Relaxed point defects in Lu5Pt3 (P63/mcm)

Each is one defect in a periodic cell, named by the atoms that it adds and removes. Nearby atoms may have rearranged, and its site needn't be the most stable one. Unless it was free, the lattice is the bulk crystal's, which may come from another functional.

One interstitial H atom (HLu10Pt6), relaxed in r2SCAN with the lattice free:
17
Lattice="0 0 -5.9221 -4.1382 -7.1676 0 -4.1382 7.1676 0" pbc="T T T"
Lu -4.11 -2.344 -5.902
H -8.248 0.045 -5.902
Lu -4.11 2.434 -5.902
Lu -5.136 -5.347 -4.413
Pt -6.612 -2.79 -4.405
Lu -6.197 0.045 -4.413
Pt -3.245 0.045 -4.405
Pt -6.612 2.88 -4.405
Lu -5.136 5.436 -4.413
Lu -4.11 -2.344 -2.941
Lu -4.11 2.434 -2.941
Pt -5.747 -4.288 -1.477
Lu -7.223 -1.731 -1.468
Pt -4.975 0.045 -1.477
Lu -2.023 0.045 -1.468
Lu -7.223 1.821 -1.468
Pt -5.747 4.377 -1.477
